Relaxed point defects in Ga4SnSb2Te (I-42m)

Each is one defect in a periodic cell, named by the atoms that it adds and removes. Nearby atoms may have rearranged, and its site needn't be the most stable one. Unless it was free, the lattice is the bulk crystal's, which may come from another functional.

One interstitial Mg atom (Ga32MgSb16Sn8Te8), relaxed in r2SCAN with the lattice free:
65
Lattice="-12.3933 0 0 0 -12.3968 0 -12.3933 -12.3968 12.4681" pbc="T T T"
Ga -7.682 -13.91 1.594
Ga -10.909 -10.887 1.594
Ga -13.864 -7.672 1.599
Ga -7.708 -7.674 1.565
Ga -10.883 -4.726 1.565
Ga -4.726 -4.729 1.599
Ga -13.797 -13.955 1.664
Ga -4.793 -10.843 1.664
Sb -15.492 -12.399 3.138
Sb -9.295 -12.399 3.102
Sb -12.387 -9.285 3.123
Sb -15.492 -6.2 3.123
Sb -9.295 -6.2 3.12
Sb -6.203 -3.115 3.123
Sb -6.255 -9.251 3.168
Sb -12.335 -3.15 3.168
Ga -14.009 -17.002 4.672
Ga -7.814 -16.994 4.658
Ga -17.005 -14.027 4.659
Ga -10.758 -13.993 4.668
Ga -13.979 -10.77 4.659
Ga -7.832 -10.804 4.668
Ga -16.975 -7.795 4.672
Ga -10.777 -7.804 4.658
Sn -15.492 -15.493 6.231
Sn -9.295 -15.504 6.231
Te -12.388 -12.399 6.231
Te -6.203 -12.399 6.231
Sn -15.492 -9.305 6.231
Sn -9.295 -9.294 6.231
Te -12.39 -6.2 6.231
Te -6.201 -6.2 6.231
Ga -16.975 -17.002 7.789
Ga -10.777 -16.994 7.803
Ga -13.979 -14.027 7.803
Ga -7.832 -13.993 7.793
Ga -17.005 -10.77 7.803
Ga -10.758 -10.804 7.793
Ga -14.009 -7.795 7.789
Ga -7.814 -7.804 7.803
Sb -15.492 -18.597 9.339
Sb -9.295 -18.597 9.342
Sb -18.649 -15.546 9.293
Sb -12.387 -15.512 9.339
Sb -15.492 -12.399 9.324
Sb -18.596 -9.285 9.339
Sb -12.335 -9.251 9.293
Sb -21.689 -12.399 9.36
Ga -17.187 -13.955 10.798
Ga -13.797 -10.843 10.798
Ga -17.119 -20.068 10.863
Ga -10.883 -20.071 10.897
Ga -20.101 -17.123 10.897
Ga -13.864 -17.126 10.863
Ga -10.909 -13.91 10.868
Ga -20.075 -10.887 10.868
Te -21.689 -21.705 12.465
Te -15.492 -21.677 12.465
Sn -18.594 -18.597 12.465
Sn -12.39 -18.597 12.465
Te -21.689 -15.489 12.465
Te -15.492 -15.517 12.465
Sn -24.767 -12.399 12.465
Sn -18.611 -12.399 12.465
Mg -15.492 -12.399 12.465
